Relaxed structures from a DFT study of one added water molecule (whole or as two hydroxyls) in amorphous InGaZnO4

They can include metastable forms and reference structures, such as a clean host or a free molecule. Learned potentials proposed many of the starting structures, and made any amorphous part.

A periodic cell (Ga24H2In24O97Zn24), relaxed in r2SCAN:
171
Lattice="12.9318 0 0 0 12.9318 0 0 0 12.9318" pbc="T T T"
O 10.529 7.904 0.019
O 11.213 1.598 0.133
Zn 2.543 9.742 0.248
Zn 10.923 6.068 0.287
O 12.906 6.145 0.297
O 4.239 8.798 0.317
In 6.389 7.213 0.367
O 7.861 5.698 0.545
O 1.689 11.597 0.576
O 5.366 1.204 0.713
Ga 3.334 5.391 0.742
O 2.329 1.309 0.82
O 0.84 9.046 0.815
Ga 1.577 2.98 0.892
Ga 0.055 10.742 1.028
In 5.406 10.291 1.143
O 4.963 5.871 1.334
In 11.046 3.318 1.396
Ga 0.419 7.441 1.534
Ga 8.592 11.531 1.575
O 8.915 3.243 1.728
Zn 10.379 8.591 1.787
O 6.681 8.726 1.843
O 6.776 11.797 1.808
O 0.059 2.911 1.988
O 2.379 4.299 1.963
H 3.624 1.674 2.089
O 10.788 5.321 2.163
Zn 2.255 12.774 2.192
In 8.677 5.362 2.413
O 9.456 10.153 2.413
O 3.956 11.489 2.377
O 9.622 12.855 2.359
O 1.759 6.668 2.507
In 5.497 0.229 2.815
O 12.098 8.029 2.806
O 12.466 10.929 2.751
O 3.713 1.335 2.998
O 9.278 7.384 3.049
In 8.862 1.639 3.126
Zn 5.299 5.415 3.117
O 6.809 1.761 3.29
Ga 1.34 4.939 3.382
Zn 10.774 11.574 3.414
In 7.904 8.915 3.506
O 1.009 0.467 3.559
Ga 0.019 2.101 3.695
O 10.973 2.533 3.662
O 2.344 9.168 3.737
O 7.137 5.04 3.759
Zn 0.323 9.497 3.778
Ga 2.794 7.409 3.852
In 11.061 6.526 3.966
O 4.566 7.001 4.039
Ga 3.606 10.577 3.969
Zn 3.175 2.732 4.204
O 1.379 3.291 4.294
O 4.569 4.003 4.335
O 5.197 9.741 4.326
O 12.703 5.321 4.418
In 6.48 3.156 4.78
O 9.529 5.12 4.925
O 2.275 5.867 4.916
O 5.397 12.518 4.86
O 8.131 10.304 4.982
O 8.674 2.306 5.198
Ga 10.221 3.353 5.159
O 7.174 7.586 5.198
O 2.635 11.572 5.161
Ga 1.574 0.2 5.309
Ga 5.357 8.208 5.349
O 10.594 11.994 5.255
O 12.727 1.478 5.544
Ga 7.712 5.782 5.516
Zn 6.402 11.011 5.537
Zn 4.183 5.554 5.719
O 0.246 9.459 5.68
O 2.907 1.448 5.871
Ga 0.803 5.333 5.993
O 11.167 7.181 5.979
H 0.001 2.287 6.056
O 6.314 4.783 6.236
Ga 9.338 11.089 6.299
In 4.737 0.544 6.539
Zn 1.618 10.549 6.515
O 6.253 2.06 6.627
O 4.337 7.353 6.625
Zn 11.817 12.727 6.573
Zn 8.081 1.209 6.696
Ga 12.571 8.12 6.707
O 7.786 12.183 6.777
O 10.777 3.608 6.859
O 5.959 9.502 6.895
O 0.856 12.403 6.93
O 0.649 3.765 6.952
In 10.404 5.659 7.171
O 8.461 6.295 7.238
In 7.814 8.445 7.162
O 9.558 9.451 7.184
O 3.509 4.586 7.308
O 0.659 6.618 7.279
In 2.424 2.801 7.424
In 5.448 3.738 7.886
O 10.476 11.704 7.899
O 2.53 9.929 8.027
In 4.274 8.805 8.113
O 11.855 1.016 8.294
O 4.189 1.999 8.313
O 5.024 12.374 8.275
In 12.201 3.146 8.439
O 12.34 8.622 8.451
O 8.603 1.016 8.675
Zn 10.777 9.844 8.691
Zn 2.869 5.772 8.82
In 7.055 12.254 8.758
In 0.871 0.044 9.028
Ga 10.295 0.258 8.972
O 11.394 5.178 8.968
O 1.337 2.217 9.132
O 7.236 7.908 9.07
Zn 12.745 6.599 9.157
O 6.456 4.807 9.274
Zn 7.886 6.068 9.258
O 2.977 7.562 9.382
In 1.232 9.317 9.559
O 0.113 11.125 9.647
Ga 4.414 0.723 9.674
O 3.882 4.46 9.934
O 5.029 9.392 10.038
O 7.655 10.789 10.009
O 1.177 5.277 10.139
O 2.919 12.459 10.102
Zn 7.847 1.999 10.243
O 6.244 0.703 10.305
O 11.355 2.919 10.321
Ga 6.841 9.15 10.341
O 9.432 6.245 10.402
O 8.596 3.699 10.531
O 10.256 9.405 10.535
Ga 10.256 4.534 10.561
In 2.278 3.428 10.74
O 10.333 12.639 10.726
Ga 5.438 4.917 10.806
O 0.175 7.791 10.832
Zn 4.018 10.909 10.757
O 0.317 0.533 11.174
O 3.684 1.699 11.192
O 2.521 9.69 11.212
Zn 9.251 10.904 11.152
Zn 12.09 11.816 11.167
In 3.83 7.923 11.292
Zn 9.204 7.833 11.416
O 5.45 6.607 11.483
Ga 12.277 2.08 11.658
Ga 0.964 6.321 11.676
Zn 11.76 8.91 11.748
In 2.243 0.173 12.036
O 6.039 3.623 11.984
O 7.484 8.582 11.961
O 8.072 1.58 12.227
O 0.737 3.193 12.169
O 5.14 11.461 12.273
In 6.602 0.015 12.404
Zn 9.724 0.61 12.446
O 10.418 4.397 12.471
O 2.604 6.566 12.453
Ga 4.691 2.51 12.591
In 8.124 3.737 12.623
O 11.745 10.695 12.65
O 3.323 3.773 12.695
O 8.568 11.863 12.7

A periodic cell (Ga24H2In24O97Zn24), relaxed in HSE06:
171
Lattice="12.9318 0 0 0 12.9318 0 0 0 12.9318" pbc="T T T"
O 10.523 7.896 0.017
O 11.199 1.615 0.109
Zn 2.544 9.747 0.235
Zn 10.946 6.063 0.296
O 12.918 6.184 0.29
O 4.251 8.818 0.301
In 6.387 7.207 0.365
O 7.843 5.681 0.554
O 1.69 11.617 0.562
O 5.371 1.203 0.708
Ga 3.34 5.39 0.729
O 2.343 1.321 0.814
Ga 1.567 2.979 0.896
O 0.864 9.063 0.861
Ga 0.069 10.751 1.028
In 5.413 10.289 1.148
O 4.953 5.887 1.342
In 11.037 3.312 1.393
Ga 0.427 7.454 1.547
Ga 8.579 11.537 1.585
O 8.915 3.238 1.725
Zn 10.371 8.585 1.787
O 6.678 8.719 1.845
O 6.768 11.787 1.835
O 2.338 4.328 1.936
O 0.039 2.873 1.969
H 3.638 1.659 2.077
O 10.778 5.311 2.167
Zn 2.265 12.782 2.184
In 8.675 5.36 2.404
O 9.442 10.151 2.401
O 3.961 11.478 2.388
O 9.598 12.86 2.376
O 1.746 6.681 2.538
O 12.459 10.934 2.743
In 5.503 0.222 2.83
O 12.088 8.021 2.806
O 3.731 1.335 2.986
In 8.856 1.648 3.126
Zn 5.302 5.427 3.123
O 9.273 7.376 3.052
O 6.811 1.754 3.303
Ga 1.342 4.953 3.389
Zn 10.764 11.576 3.41
In 7.907 8.908 3.5
O 1.025 0.474 3.563
Ga 0.021 2.098 3.686
O 10.971 2.534 3.662
O 7.146 5.037 3.751
O 2.339 9.165 3.765
Zn 0.313 9.504 3.781
Ga 2.789 7.412 3.871
In 11.058 6.52 3.964
Ga 3.597 10.573 3.977
O 4.554 6.997 4.061
Zn 3.176 2.725 4.197
O 1.379 3.293 4.267
O 4.571 4.001 4.334
O 12.702 5.325 4.418
O 5.177 9.735 4.352
In 6.477 3.163 4.769
O 9.529 5.12 4.923
O 2.265 5.865 4.928
O 5.399 12.523 4.871
O 8.123 10.299 4.965
O 8.681 2.301 5.192
Ga 10.218 3.355 5.153
O 7.173 7.583 5.2
O 2.629 11.576 5.163
Ga 1.583 0.208 5.313
O 10.592 11.973 5.259
Ga 5.359 8.204 5.362
O 12.735 1.476 5.536
Ga 7.72 5.782 5.508
Zn 6.395 10.998 5.536
Zn 4.168 5.556 5.724
O 0.237 9.457 5.684
O 2.913 1.456 5.883
H 0.011 2.277 6.049
Ga 0.791 5.326 5.995
O 11.169 7.173 5.973
O 6.336 4.77 6.226
Ga 9.326 11.08 6.29
In 4.743 0.558 6.537
Zn 1.61 10.556 6.516
O 6.249 2.067 6.609
O 4.346 7.349 6.638
Zn 11.818 12.711 6.575
Zn 8.068 1.202 6.687
Ga 12.566 8.119 6.707
O 10.79 3.623 6.842
O 7.786 12.174 6.784
O 5.959 9.484 6.905
O 0.86 12.419 6.937
O 0.663 3.756 6.956
In 10.405 5.662 7.161
O 8.469 6.291 7.229
In 7.804 8.431 7.164
O 9.528 9.451 7.181
O 3.527 4.576 7.319
O 0.643 6.614 7.27
In 2.437 2.804 7.438
In 5.461 3.739 7.866
O 10.48 11.696 7.896
O 2.519 9.897 8.017
In 4.266 8.797 8.116
O 11.843 1.024 8.3
O 4.205 2.011 8.315
O 5.032 12.398 8.263
In 12.193 3.151 8.421
O 12.343 8.632 8.446
O 8.597 1 8.675
Zn 10.755 9.822 8.684
Zn 2.884 5.768 8.839
In 7.047 12.25 8.756
O 11.387 5.187 8.949
In 0.863 0.064 9.027
Ga 10.289 0.243 8.964
O 1.349 2.216 9.13
O 7.248 7.905 9.069
Zn 7.879 6.059 9.247
Zn 12.752 6.597 9.154
O 6.452 4.782 9.275
O 3.001 7.557 9.391
In 1.234 9.334 9.561
Ga 4.415 0.733 9.676
O 0.148 11.148 9.651
O 3.872 4.46 9.954
O 5.032 9.387 10.028
O 7.644 10.785 9.996
O 2.94 12.466 10.127
Zn 7.849 1.987 10.246
O 1.182 5.287 10.155
O 6.239 0.689 10.309
O 11.382 2.95 10.311
Ga 6.839 9.145 10.334
O 9.423 6.229 10.401
O 8.607 3.682 10.546
O 10.242 9.41 10.537
Ga 10.254 4.534 10.565
O 10.33 12.632 10.719
In 2.279 3.434 10.75
Ga 5.436 4.908 10.807
O 0.183 7.809 10.823
Zn 4.033 10.905 10.78
Zn 9.229 10.911 11.149
O 0.317 0.549 11.169
O 3.681 1.713 11.191
O 2.53 9.681 11.203
Zn 12.095 11.825 11.158
In 3.843 7.925 11.292
Zn 9.202 7.824 11.412
O 5.443 6.594 11.493
Ga 12.277 2.095 11.651
Ga 0.978 6.351 11.673
Zn 11.744 8.909 11.744
O 7.473 8.562 11.949
In 2.232 0.199 12.03
O 6.041 3.623 11.988
O 8.064 1.578 12.229
O 0.75 3.184 12.167
O 5.178 11.447 12.284
In 6.596 0.023 12.405
Zn 9.716 0.609 12.435
O 10.422 4.4 12.474
O 2.613 6.579 12.455
Ga 4.693 2.509 12.589
In 8.122 3.733 12.62
O 11.781 10.692 12.638
O 3.334 3.775 12.701
O 8.555 11.868 12.712

A periodic cell (Ga24H2In24O97Zn24), relaxed in r2SCAN:
171
Lattice="12.9318 0 0 0 12.9318 0 0 0 12.9318" pbc="T T T"
O 10.546 7.878 0.015
In 7.815 3.552 0.129
O 11.257 1.633 0.237
Zn 2.733 9.689 0.218
Zn 11.092 6.096 0.324
O 0.111 6.247 0.285
O 4.458 8.722 0.253
In 6.395 7.179 0.391
O 8.001 1.429 0.474
O 1.78 11.644 0.487
O 2.434 1.454 0.667
O 7.822 5.614 0.68
Ga 1.624 3.111 0.82
O 5.075 1.021 0.883
Ga 3.29 5.481 0.878
O 1.076 9.107 0.96
Ga 0.185 10.734 1.019
In 5.604 10.238 1.117
H 12.203 0.908 1.385
O 4.985 5.862 1.361
In 11.079 3.414 1.538
Ga 0.586 7.471 1.564
Ga 8.666 11.561 1.588
Zn 10.424 8.596 1.776
Zn 2.619 12.785 1.833
O 6.818 8.688 1.882
O 6.833 11.832 1.893
O 0.203 3.413 2.034
O 8.972 3.392 1.983
O 12.845 0.727 2.14
O 2.686 4.09 2.127
O 10.82 5.439 2.199
O 1.945 6.477 2.34
O 4.058 11.273 2.311
O 9.55 10.178 2.437
O 9.649 12.844 2.501
H 12.686 12.755 2.525
In 8.717 5.489 2.553
O 12.562 11.07 2.746
In 8.471 1.536 2.795
O 12.228 8.075 2.789
In 5.283 0.131 2.96
Zn 5.333 5.319 3.119
O 9.371 7.469 3.127
O 6.496 1.784 3.278
Ga 1.297 4.713 3.308
O 3.13 0.766 3.419
In 7.973 8.968 3.579
Zn 10.735 11.523 3.558
Ga 0.003 2.116 3.67
O 11.148 2.64 3.706
O 2.365 8.969 3.695
Zn 3.258 2.682 3.78
O 7.142 5.014 3.849
Ga 2.859 7.226 3.812
Zn 0.406 9.571 3.795
Ga 3.616 10.365 3.896
In 11.176 6.582 3.977
O 4.643 6.92 4.061
O 1.434 3.108 4.32
O 4.598 3.898 4.315
O 12.797 5.346 4.392
O 5.24 9.679 4.375
O 0.284 0.633 4.738
In 6.482 3.126 4.871
O 9.536 5.136 4.928
O 2.343 5.741 4.854
Ga 2.054 0.212 5.037
O 8.605 2.236 5.006
O 8.195 10.361 5.037
O 2.532 11.373 4.968
O 5.401 12.473 5.001
Ga 10.129 3.314 5.079
O 7.235 7.57 5.252
Ga 5.401 8.137 5.375
O 10.708 11.916 5.417
Ga 7.685 5.752 5.581
Zn 6.441 10.978 5.623
Zn 4.213 5.476 5.724
O 0.241 9.535 5.687
O 3.123 1.417 5.951
Ga 0.875 5.385 5.98
O 11.256 7.161 5.986
O 6.234 4.81 6.339
Zn 12.171 12.799 6.295
Ga 9.385 11.101 6.452
Zn 8.16 1.218 6.65
Zn 1.612 10.631 6.555
In 4.883 0.565 6.709
O 6.348 2.101 6.744
O 4.369 7.302 6.651
Ga 12.627 8.164 6.712
O 10.641 3.498 6.82
O 7.811 12.213 6.839
O 0.658 3.841 6.939
O 6.015 9.448 6.942
O 1.086 12.496 6.994
In 10.432 5.6 7.1
O 0.819 6.718 7.232
In 7.862 8.396 7.224
O 9.618 9.372 7.181
In 2.367 2.737 7.319
O 3.471 4.541 7.309
O 8.463 6.192 7.299
In 5.369 3.737 7.999
O 2.555 9.929 8.028
O 11.846 0.99 8.121
In 4.288 8.798 8.102
O 10.223 11.634 8.172
In 12.167 3.162 8.329
O 4.189 1.98 8.393
O 12.382 8.653 8.459
O 5.198 12.407 8.456
O 8.618 1.177 8.666
Zn 2.881 5.788 8.736
Zn 10.766 9.795 8.742
O 11.495 5.218 8.826
In 7.238 12.328 8.885
In 0.844 0.071 8.992
Ga 10.308 0.34 8.97
O 1.315 2.246 9.095
Zn 12.808 6.603 9.094
O 7.329 7.788 9.135
Zn 7.846 5.921 9.253
O 3.051 7.542 9.375
O 6.744 4.231 9.534
In 1.276 9.362 9.592
O 0.148 11.159 9.727
Ga 4.498 0.746 9.778
O 4.035 4.454 9.864
Zn 7.595 2.345 9.988
O 5.113 9.337 10.028
O 7.73 10.721 10.003
O 1.287 5.327 10.118
O 3.02 12.44 10.148
O 11.299 2.886 10.243
Ga 6.916 9.101 10.357
O 6.365 0.814 10.494
O 9.3 5.902 10.538
In 2.303 3.468 10.646
O 10.224 9.316 10.578
O 0.227 7.82 10.813
Zn 4.128 10.892 10.768
O 10.302 12.791 10.786
Ga 10.155 4.289 10.863
Ga 5.473 4.705 10.97
O 0.227 0.59 11.142
O 3.65 1.758 11.197
In 3.974 7.845 11.241
O 2.641 9.645 11.212
Zn 9.287 10.893 11.179
Zn 12.024 11.862 11.182
O 8.774 3.075 11.27
O 5.581 6.451 11.449
Zn 9.226 7.663 11.415
Ga 1.073 6.386 11.646
Ga 12.227 2.169 11.667
Zn 11.77 8.882 11.725
In 2.149 0.236 11.916
O 7.532 8.478 11.971
O 0.75 3.196 12.098
O 5.863 3.424 12.248
O 5.309 11.389 12.262
Zn 9.613 0.798 12.444
O 2.694 6.633 12.461
In 6.577 0.06 12.62
O 10.845 4.373 12.562
O 11.872 10.645 12.645
O 3.206 3.913 12.663
O 8.614 11.853 12.707
Ga 4.354 2.39 12.843

A periodic cell (Ga24H2In24O97Zn24), relaxed in HSE06:
171
Lattice="12.9318 0 0 0 12.9318 0 0 0 12.9318" pbc="T T T"
O 10.55 7.867 0.006
O 11.241 1.649 0.231
In 7.776 3.531 0.163
O 4.482 8.715 0.242
Zn 2.745 9.662 0.199
Zn 11.121 6.094 0.347
O 0.124 6.293 0.265
In 6.394 7.168 0.39
O 7.965 1.42 0.5
O 1.808 11.655 0.459
O 2.412 1.461 0.632
O 7.793 5.585 0.708
Ga 1.608 3.114 0.813
O 5.028 0.991 0.879
Ga 3.294 5.477 0.867
O 1.11 9.123 1.002
Ga 0.225 10.75 1.015
In 5.614 10.215 1.144
H 12.18 0.924 1.38
O 4.975 5.872 1.367
In 11.068 3.412 1.553
Ga 0.6 7.484 1.567
Ga 8.654 11.567 1.596
Zn 10.42 8.594 1.766
Zn 2.742 12.799 1.761
O 6.819 8.67 1.896
O 6.83 11.817 1.92
O 0.191 3.423 2.028
O 8.968 3.382 1.992
O 12.818 0.744 2.13
O 2.667 4.096 2.116
O 10.813 5.434 2.213
O 4.078 11.263 2.332
O 1.933 6.475 2.353
O 9.54 10.177 2.423
O 9.628 12.85 2.507
H 12.69 12.766 2.499
In 8.72 5.484 2.556
O 12.574 11.085 2.729
In 8.473 1.541 2.815
O 12.226 8.073 2.777
In 5.318 0.108 2.992
Zn 5.345 5.341 3.125
O 9.372 7.463 3.12
O 6.504 1.771 3.289
Ga 1.283 4.717 3.308
O 3.176 0.788 3.392
Zn 10.737 11.521 3.529
In 7.986 8.956 3.579
Ga -0.001 2.116 3.663
O 11.149 2.645 3.715
Zn 3.261 2.72 3.716
O 2.366 8.962 3.716
O 7.152 5.012 3.849
Ga 2.852 7.219 3.82
Zn 0.406 9.579 3.786
Ga 3.608 10.359 3.911
In 11.182 6.59 3.969
O 4.633 6.92 4.073
O 1.436 3.101 4.295
O 4.611 3.902 4.303
O 12.795 5.352 4.395
O 5.22 9.672 4.402
O 0.314 0.628 4.712
Ga 2.092 0.237 4.95
In 6.478 3.131 4.863
O 9.534 5.144 4.921
O 2.338 5.733 4.854
O 8.605 2.243 5.008
O 8.186 10.345 5.027
O 2.541 11.396 4.971
O 5.41 12.47 5.019
Ga 10.124 3.325 5.08
O 7.234 7.564 5.256
Ga 5.402 8.128 5.384
O 10.689 11.903 5.391
Ga 7.687 5.748 5.581
Zn 6.437 10.956 5.633
Zn 4.208 5.469 5.729
O 0.239 9.559 5.676
O 3.094 1.381 5.986
Ga 0.873 5.385 5.982
O 11.255 7.19 5.961
Zn 12.177 12.746 6.235
O 6.253 4.788 6.338
Ga 9.381 11.093 6.443
Zn 8.133 1.204 6.644
Zn 1.611 10.659 6.563
In 4.868 0.566 6.708
O 6.33 2.093 6.716
O 4.387 7.289 6.66
Ga 12.631 8.188 6.696
O 10.644 3.533 6.808
O 7.822 12.198 6.847
O 0.675 3.843 6.943
O 6.014 9.426 6.957
O 1.005 12.473 7.036
In 10.439 5.632 7.07
O 0.817 6.745 7.196
In 7.851 8.383 7.227
O 9.585 9.378 7.189
In 2.368 2.728 7.332
O 3.493 4.513 7.312
O 8.471 6.189 7.29
In 5.377 3.714 7.988
O 2.549 9.89 8.014
In 4.283 8.781 8.107
O 10.259 11.639 8.147
O 11.793 1.051 8.15
In 12.147 3.213 8.324
O 4.197 1.974 8.394
O 12.399 8.694 8.44
O 5.211 12.423 8.436
O 8.584 1.155 8.679
Zn 10.751 9.787 8.736
O 11.536 5.27 8.752
Zn 2.92 5.761 8.754
In 7.222 12.314 8.88
In 0.704 0.13 8.974
Ga 10.278 0.331 8.966
O 1.306 2.252 9.093
Zn 12.844 6.637 9.067
O 7.366 7.782 9.141
Zn 7.856 5.904 9.244
O 3.108 7.511 9.376
O 6.731 4.21 9.53
In 1.28 9.416 9.595
Ga 4.499 0.738 9.784
O 0.183 11.204 9.778
O 4.029 4.428 9.874
Zn 7.577 2.324 10.015
O 5.132 9.314 10.024
O 7.722 10.72 9.999
O 1.303 5.339 10.123
O 3.117 12.406 10.223
O 11.299 2.955 10.254
Ga 6.928 9.088 10.356
O 6.346 0.794 10.519
O 9.306 5.877 10.536
O 10.222 9.328 10.581
In 2.288 3.473 10.651
O 0.247 7.849 10.79
Zn 4.177 10.858 10.817
O 10.288 12.79 10.783
Ga 10.112 4.272 10.924
Ga 5.465 4.682 10.971
O 0.21 0.626 11.143
O 3.619 1.777 11.179
In 3.997 7.826 11.235
O 2.663 9.61 11.201
Zn 9.27 10.906 11.179
Zn 12.014 11.885 11.21
O 8.746 3.053 11.314
Zn 9.234 7.656 11.407
O 5.58 6.421 11.462
Ga 1.089 6.419 11.629
Ga 12.211 2.205 11.671
Zn 11.769 8.888 11.721
In 2.129 0.235 11.88
O 7.531 8.447 11.966
O 0.738 3.219 12.098
O 5.844 3.407 12.26
O 5.372 11.344 12.302
Zn 9.594 0.803 12.46
O 2.702 6.64 12.464
In 6.561 0.054 12.641
O 10.833 4.372 12.599
O 3.196 3.912 12.668
O 11.909 10.643 12.65
O 8.614 11.865 12.721
Ga 4.323 2.371 12.828
